Relaxed structures: Immm Li2PdO2(001) on C2/m Ga2O3(100)

3 cells of Li2PdO2(001) on 2 of Ga2O3(100), with [100] along [010]; the film is strained by +3.7% and +1.7% in the plane and −1.9% along its normal. The learned potential PET-MAD placed the film on the substrate, for up to three pairs of terminations. DFT then relaxed up to 6 Å on each side of the interface, with the rest of the substrate held and the rest of the film rigid, and the same atoms of each slab alone.

The interface (32 Ga, 30 Li, 78 O and 15 Pd atoms), relaxed in r2SCAN+rVV10:
155
Lattice="3.0397 0 0 0 11.6139 0 0 0 57.6" pbc="T T F"
O 1.518 1.219 6.519
O 1.52 4.522 6.538
O 1.518 7.026 6.519
O 1.52 10.329 6.538
Ga 3.038 5.777 6.796
Ga 3.038 11.584 6.796
Ga 1.519 2.866 7.397
Ga 1.519 8.673 7.397
O 3.039 2.855 8.459
O 3.039 8.661 8.459
O 0 5.8 8.687
O 0 11.607 8.687
Ga 1.52 5.769 9.702
Ga 1.52 11.575 9.702
Ga 3.038 2.958 10.408
Ga 3.038 8.765 10.408
O 1.518 4.153 10.543
O 1.518 9.96 10.543
O 1.519 1.573 10.612
O 1.519 7.38 10.612
O 0 2.749 12.431
O 0 8.556 12.431
O 0 0.141 12.519
O 0 5.948 12.519
Ga 1.52 1.353 12.599
Ga 1.52 7.16 12.599
Ga 0 4.341 13.407
Ga 0 10.148 13.407
O 1.52 4.299 14.446
O 1.52 10.106 14.446
O 1.52 1.485 14.529
O 1.52 7.292 14.529
Ga 0 1.442 15.568
Ga 0 7.249 15.568
Ga 1.52 4.431 16.376
Ga 1.52 10.237 16.376
O 0 3.035 16.544
O 0 5.643 16.456
O 0 8.842 16.544
O 0 11.45 16.456
O 1.52 4.206 18.372
O 1.52 10.013 18.372
O 1.52 1.599 18.461
Ga 0 2.811 18.541
O 1.52 7.406 18.461
Ga 0 8.618 18.541
Ga 1.52 5.799 19.348
Ga 1.52 11.606 19.348
O 0 5.756 20.387
O 0 11.563 20.387
O 0 2.942 20.471
O 0 8.749 20.471
Ga 1.52 2.9 21.51
Ga 1.52 8.707 21.51
Ga 0 0.081 22.317
Ga 0 5.888 22.317
O 1.52 1.293 22.397
O 1.52 7.1 22.397
O 1.52 4.492 22.485
O 1.52 10.299 22.485
O 3.039 5.67 24.293
O 3.039 11.471 24.336
O 0.006 3.022 24.387
Ga 1.525 4.234 24.416
O 3.032 8.864 24.438
Ga 1.513 10.077 24.509
Ga 0.009 1.442 25.34
Ga 3.031 7.245 25.301
O 1.529 4.409 26.295
O 1.511 7.186 26.349
O 1.528 1.422 26.377
O 1.506 10.193 26.456
Ga 0.01 4.372 27.278
Ga 3.025 10.226 27.494
O 0.02 2.85 28.273
Ga 1.505 7.252 28.287
O 3.025 8.519 28.337
Ga 1.546 1.645 28.351
O 0.002 5.816 28.427
O 3.025 0.154 28.538
Li 1.541 5.16 29.791
Li 1.377 11.503 30.025
Li 2.974 8.763 30.181
O 1.516 1.73 30.308
O 1.524 6.99 30.297
O 1.481 9.869 30.746
Pd 3.033 2.261 31.531
Pd 0.003 6.716 31.637
Pd 3.002 10.242 32.043
O 1.512 2.677 32.879
O 1.52 6.504 32.985
Li 1.51 4.568 33.41
O 1.486 10.463 33.36
Li 1.501 0.753 33.51
Li 1.501 8.491 33.551
Li 3.025 2.683 34.261
Li 3.026 6.5 34.384
Li 3.014 10.442 34.612
O 3.021 0.82 34.842
O 3.024 4.583 34.801
O 3.022 8.409 34.842
Pd 1.502 0.734 36.195
Pd 1.502 4.605 36.195
Pd 1.502 8.476 36.195
O 3.022 0.734 37.565
O 3.022 4.605 37.565
O 3.022 8.476 37.565
Li 3.022 2.669 37.986
Li 3.022 6.541 37.986
Li 3.022 10.412 37.986
Li 1.502 0.734 38.898
Li 1.502 4.605 38.898
Li 1.502 8.476 38.898
O 1.502 2.669 39.319
O 1.502 6.541 39.319
O 1.502 10.412 39.319
Pd 3.022 2.669 40.689
Pd 3.022 6.541 40.689
Pd 3.022 10.412 40.689
O 1.502 2.67 42.059
O 1.502 6.541 42.059
O 1.502 10.412 42.059
Li 1.502 0.734 42.48
Li 1.502 4.605 42.48
Li 1.502 8.476 42.48
Li 3.022 2.67 43.392
Li 3.022 6.541 43.392
Li 3.022 10.412 43.392
O 3.022 0.734 43.813
O 3.022 4.605 43.813
O 3.022 8.476 43.813
Pd 1.502 0.734 45.183
Pd 1.502 4.605 45.183
Pd 1.502 8.476 45.183
O 3.022 0.731 46.547
O 3.022 4.602 46.547
O 3.022 8.473 46.547
Li 3.024 2.666 46.974
Li 3.024 6.537 46.974
Li 3.024 10.408 46.974
Li 1.5 0.73 47.859
Li 1.5 4.601 47.859
Li 1.5 8.473 47.859
O 1.501 2.666 48.299
O 1.501 6.537 48.299
O 1.501 10.409 48.299
Pd 3.021 2.665 49.684
Pd 3.021 6.536 49.684
Pd 3.021 10.408 49.684
O 1.5 2.662 51.015
O 1.5 6.533 51.015
O 1.5 10.404 51.015
Li 1.499 0.728 51.101
Li 1.499 4.599 51.101
Li 1.499 8.471 51.101

The strained slab of Immm Li2PdO2(001) alone (30 Li, 30 O and 15 Pd atoms), relaxed in r2SCAN+rVV10:
75
Lattice="3.0397 0 0 0 11.6139 0 0 0 34.56" pbc="T T F"
Li 1.498 0.731 6.827
Li 1.498 4.602 6.827
Li 1.498 8.473 6.828
O 1.499 2.666 6.945
O 1.499 6.537 6.945
O 1.499 10.409 6.945
Pd 3.018 2.668 8.287
Pd 3.018 6.539 8.287
Pd 3.019 10.411 8.287
O 1.499 2.671 9.669
O 1.499 6.542 9.669
O 1.499 10.413 9.669
Li 1.499 0.735 10.108
Li 1.498 4.606 10.109
Li 1.5 8.477 10.109
Li 3.019 2.671 10.993
Li 3.02 6.543 10.993
Li 3.02 10.414 10.993
O 3.019 0.736 11.422
O 3.019 4.607 11.422
O 3.019 8.478 11.422
Pd 1.499 0.737 12.788
Pd 1.499 4.608 12.788
Pd 1.499 8.48 12.788
O 3.019 0.737 14.158
O 3.019 4.609 14.158
O 3.019 8.48 14.158
Li 3.019 2.673 14.579
Li 3.019 6.544 14.579
Li 3.019 10.415 14.579
Li 1.499 0.737 15.491
Li 1.499 4.608 15.491
Li 1.499 8.48 15.491
O 1.499 2.673 15.912
O 1.499 6.544 15.912
O 1.499 10.415 15.912
Pd 3.019 2.673 17.282
Pd 3.019 6.544 17.282
Pd 3.019 10.415 17.282
O 1.499 2.673 18.651
O 1.499 6.544 18.651
O 1.499 10.415 18.651
Li 1.499 0.737 19.072
Li 1.499 4.608 19.072
Li 1.499 8.479 19.072
Li 3.019 2.673 19.985
Li 3.019 6.544 19.985
Li 3.019 10.415 19.985
O 3.019 0.737 20.406
O 3.019 4.608 20.406
O 3.019 8.48 20.406
Pd 1.499 0.737 21.775
Pd 1.499 4.608 21.775
Pd 1.499 8.48 21.775
O 3.019 0.734 23.14
O 3.019 4.605 23.14
O 3.019 8.476 23.14
Li 3.021 2.669 23.566
Li 3.021 6.54 23.566
Li 3.021 10.412 23.566
Li 1.497 0.733 24.451
Li 1.497 4.605 24.451
Li 1.497 8.476 24.451
O 1.498 2.669 24.892
O 1.498 6.541 24.892
O 1.498 10.412 24.892
Pd 3.018 2.668 26.276
Pd 3.018 6.54 26.276
Pd 3.018 10.411 26.276
O 1.497 2.665 27.608
O 1.497 6.536 27.608
O 1.497 10.407 27.608
Li 1.496 0.731 27.694
Li 1.496 4.603 27.694
Li 1.496 8.474 27.694
